Relaxed structures from a DFT study of the Si vacancy at the Lomer edge dislocation in Si (Fd-3m)

They can include metastable forms and reference structures, such as a clean host or a free molecule. Learned potentials proposed many of the starting structures, and made any amorphous part.

The defect in the dipole's cell (Si559, charge -2), relaxed in r2SCAN:
559
Lattice="19.118 -19.3038 -1.9265 19.1181 19.3038 1.9234 0 0 15.3992" pbc="T T T"
Si 19.122 -17.238 -0.001
Si 21.165 -15.867 -0.002
Si 17.281 -15.848 -0.002
Si 15.867 -11.687 -0.001
Si 19.607 -11.742 -0.001
Si 23.457 -11.73 -0.002
Si 12.075 -11.634 0
Si 25.44 -10.365 -0.002
Si 13.994 -10.342 -0.001
Si 17.759 -10.324 -0.001
Si 21.535 -10.346 -0.001
Si 8.271 -6.472 0
Si 12.112 -6.473 -0.001
Si 15.816 -6.321 -0.001
Si 19.532 -6.191 -0.001
Si 23.404 -6.152 0
Si 27.352 -6.022 -0.001
Si 31.27 -6.027 -0.002
Si 10.191 -5.237 0
Si 6.49 -5.02 0
Si 13.895 -5.023 0
Si 17.572 -4.824 -0.001
Si 21.398 -4.799 0
Si 25.296 -4.717 0.002
Si 33.334 -4.733 -0.002
Si 29.312 -4.555 0
Si 9.003 -1.238 0
Si 11.388 -1.239 0.001
Si 5.401 -0.76 0.001
Si 14.993 -0.76 0.001
Si 1.523 -0.701 0.002
Si 18.875 -0.698 0.004
Si 35.878 -0.654 0.001
Si 22.77 -0.636 0.01
Si 31.936 -0.536 -0.011
Si 26.749 -0.428 0.022
Si 18.825 -18.591 1.923
Si 17.531 -14.491 1.918
Si 21.367 -14.494 1.921
Si 19.495 -13.114 1.92
Si 23.376 -13.136 1.922
Si 15.773 -13.003 1.919
Si 10.188 -9.022 1.918
Si 14.023 -9.04 1.915
Si 17.771 -8.985 1.922
Si 21.545 -8.951 1.922
Si 25.445 -8.927 1.923
Si 29.309 -8.921 1.923
Si 8.261 -7.75 1.923
Si 12.116 -7.752 1.921
Si 15.868 -7.643 1.921
Si 19.618 -7.562 1.923
Si 23.466 -7.561 1.923
Si 27.373 -7.474 1.923
Si 10.194 -3.99 1.924
Si 6.582 -3.717 1.924
Si 13.808 -3.719 1.923
Si 17.395 -3.461 1.923
Si 21.231 -3.424 1.923
Si 25.193 -3.306 1.922
Si 33.45 -3.331 1.923
Si 29.308 -3.087 1.923
Si 8.506 -2.473 1.924
Si 11.884 -2.476 1.924
Si 4.982 -2.096 1.925
Si 15.409 -2.098 1.924
Si 19.207 -2.053 1.923
Si 23.076 -2.008 1.923
Si 35.557 -2.015 1.922
Si 31.557 -1.88 1.923
Si 27.078 -1.833 1.923
Si 7.927 1.9 1.925
Si 12.471 1.898 1.925
Si 3.902 2.028 1.925
Si 16.507 2.03 1.924
Si 20.445 2.075 1.925
Si 34.357 2.117 1.922
Si 24.406 2.165 1.924
Si 30.733 2.511 1.921
Si 10.196 3.114 1.925
Si 6.023 3.345 1.924
Si 14.376 3.344 1.925
Si 28.456 3.263 1.919
Si 18.37 3.438 1.924
Si 22.303 3.468 1.924
Si 32.715 3.729 1.922
Si 26.08 3.791 1.923
Si 8.251 7.487 1.925
Si 12.131 7.486 1.925
Si 16.042 7.57 1.925
Si 19.887 7.563 1.924
Si 23.616 7.624 1.923
Si 27.381 7.707 1.923
Si 10.191 8.93 1.925
Si 14.06 8.935 1.925
Si 17.961 8.956 1.925
Si 21.729 8.987 1.923
Si 25.471 8.994 1.923
Si 29.299 8.991 1.922
Si 23.68 12.995 1.923
Si 16.107 13.141 1.925
Si 19.972 13.113 1.924
Si 18.108 14.502 1.924
Si 21.926 14.489 1.924
Si 28.13 1.444 3.741
Si 29.176 4.954 3.661
Si 19.177 -17.245 3.847
Si 21.197 -15.865 3.848
Si 17.361 -15.845 3.846
Si 15.865 -11.688 3.842
Si 19.606 -11.742 3.845
Si 23.456 -11.731 3.846
Si 12.057 -11.644 3.788
Si 13.984 -10.352 3.821
Si 25.44 -10.366 3.846
Si 17.757 -10.324 3.845
Si 21.534 -10.347 3.845
Si 8.272 -6.473 3.847
Si 12.112 -6.474 3.845
Si 15.817 -6.32 3.844
Si 19.532 -6.191 3.847
Si 23.404 -6.152 3.845
Si 27.352 -6.022 3.847
Si 31.27 -6.027 3.847
Si 10.192 -5.238 3.848
Si 6.491 -5.02 3.849
Si 13.895 -5.023 3.847
Si 17.573 -4.823 3.846
Si 21.398 -4.799 3.846
Si 25.296 -4.716 3.843
Si 33.334 -4.733 3.847
Si 29.312 -4.556 3.846
Si 9.004 -1.239 3.849
Si 11.389 -1.24 3.849
Si 5.401 -0.76 3.849
Si 14.992 -0.76 3.847
Si 1.523 -0.701 3.848
Si 18.874 -0.701 3.845
Si 35.878 -0.654 3.844
Si 22.769 -0.636 3.837
Si 26.749 -0.429 3.824
Si 7.54 0.547 3.849
Si 12.853 0.545 3.849
Si 3.59 0.671 3.85
Si 16.806 0.67 3.848
Si 20.696 0.712 3.847
Si 24.597 0.785 3.842
Si 34.054 0.761 3.849
Si 10.192 4.575 3.849
Si 6.156 4.744 3.849
Si 14.228 4.742 3.849
Si 18.133 4.807 3.846
Si 21.96 4.814 3.841
Si 25.624 5.042 3.838
Si 32.954 5.019 3.839
Si 8.224 6.037 3.849
Si 12.16 6.035 3.848
Si 16.124 6.165 3.848
Si 19.999 6.19 3.844
Si 31.062 6.322 3.796
Si 17.957 10.348 3.849
Si 21.724 10.324 3.848
Si 25.459 10.286 3.844
Si 14.056 10.373 3.849
Si 16.038 11.736 3.85
Si 19.879 11.744 3.849
Si 23.618 11.679 3.847
Si 12.13 11.827 3.849
Si 22.111 15.848 3.848
Si 18.281 15.875 3.849
Si 20.3 17.254 3.848
Si 10.192 -10.291 3.852
Si 31.936 -0.535 3.856
Si 30.471 1.238 3.872
Si 23.695 6.317 3.85
Si 27.439 6.441 3.861
Si 14.02 -9.046 5.749
Si 27.085 -1.841 5.739
Si 18.835 -18.589 5.773
Si 17.56 -14.486 5.771
Si 21.381 -14.493 5.772
Si 19.513 -13.107 5.773
Si 23.385 -13.133 5.772
Si 15.806 -12.993 5.773
Si 10.195 -9.011 5.774
Si 17.77 -8.986 5.77
Si 21.544 -8.952 5.77
Si 25.444 -8.928 5.771
Si 29.309 -8.922 5.772
Si 8.262 -7.747 5.773
Si 12.123 -7.745 5.773
Si 15.865 -7.646 5.761
Si 19.617 -7.562 5.771
Si 23.464 -7.561 5.769
Si 27.373 -7.476 5.77
Si 10.194 -3.991 5.774
Si 6.582 -3.717 5.773
Si 13.809 -3.719 5.771
Si 17.393 -3.464 5.772
Si 21.232 -3.421 5.767
Si 25.188 -3.307 5.761
Si 33.457 -3.338 5.775
Si 29.313 -3.093 5.772
Si 8.506 -2.475 5.773
Si 11.884 -2.477 5.774
Si 4.982 -2.096 5.774
Si 15.408 -2.097 5.771
Si 19.205 -2.053 5.771
Si 23.076 -2 5.763
Si 35.558 -2.012 5.77
Si 31.562 -1.894 5.773
Si 7.932 1.899 5.774
Si 12.455 1.897 5.774
Si 3.924 2.026 5.774
Si 16.464 2.023 5.773
Si 20.329 2.056 5.771
Si 24.134 2.109 5.768
Si 34.49 2.101 5.77
Si 27.632 2.453 5.777
Si 30.964 2.492 5.771
Si 10.193 3.112 5.774
Si 6.034 3.345 5.774
Si 14.352 3.343 5.774
Si 18.307 3.437 5.772
Si 22.141 3.461 5.771
Si 25.729 3.734 5.764
Si 32.891 3.722 5.769
Si 29.276 4.015 5.755
Si 8.251 7.487 5.773
Si 12.131 7.485 5.773
Si 16.043 7.57 5.773
Si 19.891 7.56 5.77
Si 23.618 7.627 5.773
Si 27.396 7.739 5.765
Si 10.192 8.93 5.773
Si 14.06 8.935 5.773
Si 17.964 8.953 5.772
Si 21.73 8.988 5.774
Si 25.469 9.001 5.769
Si 23.68 12.996 5.771
Si 16.106 13.141 5.774
Si 19.972 13.113 5.774
Si 18.108 14.502 5.774
Si 21.926 14.489 5.773
Si 19.183 -17.245 7.698
Si 21.202 -15.863 7.698
Si 17.371 -15.84 7.698
Si 15.88 -11.68 7.699
Si 19.616 -11.738 7.698
Si 23.461 -11.729 7.698
Si 12.116 -11.562 7.699
Si 25.442 -10.364 7.697
Si 10.19 -10.289 7.699
Si 14.034 -10.296 7.699
Si 17.769 -10.318 7.699
Si 21.542 -10.342 7.698
Si 8.273 -6.473 7.699
Si 12.118 -6.47 7.698
Si 15.808 -6.336 7.698
Si 19.531 -6.192 7.695
Si 23.401 -6.155 7.692
Si 27.349 -6.027 7.696
Si 31.271 -6.031 7.697
Si 10.194 -5.239 7.699
Si 6.491 -5.02 7.699
Si 13.898 -5.02 7.698
Si 17.565 -4.833 7.696
Si 21.397 -4.797 7.693
Si 25.292 -4.721 7.686
Si 33.336 -4.739 7.698
Si 29.311 -4.563 7.693
Si 9.003 -1.241 7.698
Si 11.386 -1.243 7.699
Si 5.404 -0.761 7.699
Si 14.983 -0.764 7.698
Si 1.529 -0.704 7.699
Si 18.856 -0.709 7.697
Si 22.735 -0.658 7.697
Si 35.889 -0.66 7.697
Si 26.674 -0.543 7.697
Si 31.945 -0.536 7.696
Si 7.541 0.547 7.699
Si 12.846 0.545 7.699
Si 3.594 0.671 7.699
Si 16.792 0.669 7.698
Si 20.667 0.712 7.698
Si 24.544 0.774 7.695
Si 34.079 0.77 7.697
Si 28.115 1.25 7.707
Si 30.489 1.254 7.695
Si 10.192 4.575 7.699
Si 6.161 4.744 7.699
Si 14.222 4.742 7.699
Si 18.12 4.809 7.697
Si 21.938 4.816 7.696
Si 25.613 5.026 7.692
Si 32.997 5.023 7.694
Si 29.302 5.224 7.698
Si 8.227 6.038 7.699
Si 12.157 6.037 7.699
Si 16.116 6.168 7.699
Si 19.986 6.195 7.698
Si 23.687 6.314 7.698
Si 27.394 6.477 7.699
Si 31.21 6.469 7.694
Si 17.958 10.347 7.698
Si 21.724 10.325 7.698
Si 25.459 10.291 7.692
Si 14.057 10.372 7.698
Si 16.039 11.735 7.698
Si 19.879 11.745 7.699
Si 23.617 11.682 7.695
Si 12.13 11.825 7.698
Si 22.112 15.848 7.697
Si 18.282 15.876 7.697
Si 20.301 17.255 7.697
Si 18.835 -18.589 9.624
Si 17.56 -14.485 9.625
Si 21.381 -14.493 9.624
Si 19.514 -13.107 9.624
Si 23.385 -13.133 9.623
Si 15.806 -12.993 9.624
Si 10.195 -9.01 9.624
Si 14.021 -9.044 9.648
Si 17.772 -8.983 9.627
Si 21.546 -8.949 9.624
Si 25.444 -8.928 9.623
Si 29.308 -8.922 9.623
Si 8.262 -7.747 9.626
Si 12.123 -7.744 9.624
Si 15.867 -7.644 9.636
Si 19.62 -7.558 9.625
Si 23.467 -7.558 9.623
Si 27.371 -7.475 9.623
Si 10.193 -3.992 9.624
Si 6.581 -3.718 9.624
Si 13.806 -3.721 9.625
Si 17.387 -3.468 9.622
Si 21.22 -3.431 9.623
Si 25.165 -3.339 9.622
Si 33.454 -3.338 9.622
Si 29.309 -3.106 9.623
Si 8.505 -2.475 9.623
Si 11.883 -2.478 9.624
Si 4.982 -2.096 9.625
Si 15.404 -2.098 9.624
Si 19.197 -2.057 9.622
Si 23.061 -2.014 9.623
Si 35.56 -2.016 9.622
Si 27.054 -1.892 9.623
Si 31.561 -1.887 9.622
Si 7.933 1.899 9.624
Si 12.452 1.896 9.624
Si 3.927 2.026 9.624
Si 16.458 2.023 9.624
Si 20.317 2.055 9.623
Si 24.118 2.103 9.623
Si 34.5 2.104 9.622
Si 27.614 2.47 9.621
Si 30.988 2.472 9.622
Si 10.192 3.113 9.624
Si 6.036 3.346 9.624
Si 14.349 3.343 9.624
Si 18.299 3.439 9.624
Si 22.128 3.461 9.623
Si 25.706 3.735 9.622
Si 32.902 3.727 9.622
Si 29.298 3.986 9.621
Si 8.253 7.487 9.624
Si 12.13 7.486 9.624
Si 16.04 7.571 9.624
Si 19.885 7.563 9.623
Si 23.615 7.626 9.623
Si 27.377 7.75 9.623
Si 10.191 8.931 9.624
Si 14.059 8.936 9.624
Si 17.96 8.956 9.624
Si 21.727 8.989 9.623
Si 25.457 9.015 9.623
Si 23.682 12.995 9.622
Si 16.109 13.137 9.625
Si 19.972 13.114 9.623
Si 18.108 14.503 9.623
Si 21.927 14.489 9.623
Si 19.176 -17.245 11.549
Si 21.197 -15.865 11.548
Si 17.361 -15.845 11.55
Si 23.456 -11.73 11.549
Si 25.44 -10.365 11.548
Si 10.191 -10.29 11.547
Si 21.535 -10.345 11.549
Si 27.349 -6.026 11.549
Si 31.271 -6.03 11.548
Si 33.335 -4.738 11.547
Si 9.003 -1.24 11.548
Si 11.386 -1.242 11.549
Si 5.403 -0.761 11.55
Si 14.983 -0.763 11.549
Si 1.529 -0.704 11.55
Si 18.856 -0.71 11.549
Si 22.735 -0.658 11.55
Si 35.888 -0.66 11.547
Si 26.674 -0.543 11.549
Si 31.944 -0.537 11.549
Si 7.541 0.547 11.549
Si 12.846 0.546 11.549
Si 3.594 0.671 11.55
Si 16.792 0.67 11.549
Si 20.667 0.711 11.548
Si 34.078 0.77 11.547
Si 28.114 1.25 11.535
Si 30.488 1.254 11.55
Si 10.192 4.575 11.55
Si 6.161 4.744 11.549
Si 14.222 4.742 11.55
Si 29.302 5.224 11.545
Si 8.227 6.038 11.549
Si 12.157 6.037 11.55
Si 16.116 6.167 11.549
Si 19.986 6.195 11.549
Si 23.687 6.315 11.547
Si 27.395 6.477 11.546
Si 21.724 10.326 11.548
Si 14.057 10.371 11.55
Si 16.04 11.733 11.55
Si 19.878 11.746 11.548
Si 23.617 11.683 11.549
Si 12.13 11.824 11.549
Si 22.112 15.847 11.548
Si 18.283 15.873 11.549
Si 20.302 17.254 11.548
Si 15.865 -11.687 11.555
Si 19.606 -11.741 11.551
Si 12.057 -11.644 11.61
Si 13.984 -10.352 11.575
Si 17.758 -10.323 11.551
Si 8.271 -6.472 11.551
Si 12.112 -6.473 11.552
Si 15.817 -6.318 11.555
Si 19.533 -6.189 11.551
Si 23.402 -6.154 11.553
Si 10.192 -5.237 11.55
Si 6.49 -5.02 11.55
Si 13.895 -5.022 11.552
Si 17.573 -4.821 11.552
Si 21.398 -4.796 11.553
Si 25.293 -4.719 11.559
Si 29.311 -4.562 11.552
Si 24.543 0.774 11.551
Si 18.12 4.809 11.55
Si 21.938 4.817 11.55
Si 25.613 5.026 11.553
Si 32.997 5.023 11.551
Si 31.21 6.469 11.551
Si 17.959 10.346 11.55
Si 25.459 10.292 11.553
Si 18.824 -18.591 13.474
Si 17.531 -14.49 13.478
Si 21.367 -14.494 13.474
Si 19.495 -13.113 13.475
Si 23.376 -13.135 13.474
Si 15.773 -13.002 13.477
Si 10.188 -9.021 13.48
Si 14.023 -9.04 13.482
Si 17.771 -8.985 13.475
Si 21.545 -8.951 13.474
Si 25.444 -8.928 13.473
Si 29.309 -8.922 13.473
Si 12.116 -7.752 13.476
Si 8.261 -7.75 13.475
Si 15.868 -7.643 13.477
Si 19.618 -7.562 13.474
Si 23.465 -7.561 13.476
Si 27.373 -7.475 13.474
Si 10.194 -3.99 13.475
Si 6.582 -3.716 13.475
Si 13.808 -3.718 13.476
Si 17.396 -3.459 13.477
Si 21.233 -3.419 13.479
Si 25.188 -3.306 13.484
Si 33.457 -3.338 13.469
Si 29.313 -3.093 13.473
Si 8.505 -2.473 13.474
Si 11.883 -2.475 13.475
Si 4.982 -2.095 13.475
Si 15.408 -2.096 13.475
Si 19.207 -2.048 13.478
Si 23.077 -1.999 13.483
Si 35.558 -2.012 13.474
Si 31.562 -1.894 13.473
Si 27.085 -1.84 13.506
Si 7.932 1.899 13.474
Si 12.455 1.897 13.475
Si 3.924 2.026 13.475
Si 16.464 2.024 13.475
Si 20.329 2.056 13.475
Si 24.134 2.109 13.478
Si 34.489 2.101 13.474
Si 27.631 2.453 13.465
Si 30.964 2.491 13.473
Si 10.193 3.113 13.475
Si 6.034 3.345 13.474
Si 14.353 3.343 13.475
Si 18.307 3.437 13.476
Si 22.141 3.461 13.476
Si 25.728 3.734 13.481
Si 32.891 3.722 13.475
Si 29.276 4.014 13.488
Si 8.251 7.487 13.475
Si 12.131 7.485 13.475
Si 16.043 7.569 13.476
Si 19.891 7.56 13.477
Si 23.618 7.627 13.472
Si 27.395 7.739 13.48
Si 10.191 8.93 13.475
Si 14.06 8.935 13.475
Si 17.964 8.953 13.476
Si 21.73 8.989 13.472
Si 25.469 9.001 13.477
Si 23.68 12.997 13.475
Si 16.108 13.138 13.473
Si 19.972 13.114 13.474
Si 18.108 14.503 13.475
Si 21.926 14.49 13.475
Si 7.539 0.547 15.399
Si 12.853 0.546 15.399
Si 3.589 0.671 15.4
Si 16.806 0.67 15.399
Si 20.698 0.715 15.4
Si 24.598 0.785 15.404
Si 34.054 0.762 15.395
Si 30.471 1.237 15.371
Si 10.192 4.576 15.399
Si 6.156 4.744 15.399
Si 14.228 4.742 15.4
Si 18.133 4.807 15.402
Si 21.959 4.813 15.406
Si 25.623 5.042 15.407
Si 32.954 5.019 15.405
Si 8.224 6.037 15.4
Si 12.159 6.036 15.4
Si 16.123 6.165 15.401
Si 19.999 6.19 15.404
Si 23.694 6.317 15.395
Si 31.063 6.322 15.449
Si 27.437 6.442 15.384
Si 17.957 10.348 15.399
Si 21.725 10.323 15.398
Si 25.459 10.286 15.401
Si 14.057 10.372 15.399
Si 16.038 11.736 15.399
Si 19.879 11.744 15.399
Si 23.618 11.679 15.398
Si 12.129 11.825 15.4
Si 22.111 15.849 15.4
Si 18.282 15.876 15.4
Si 20.301 17.256 15.4
Si 28.131 1.445 15.501
Si 29.175 4.955 15.582
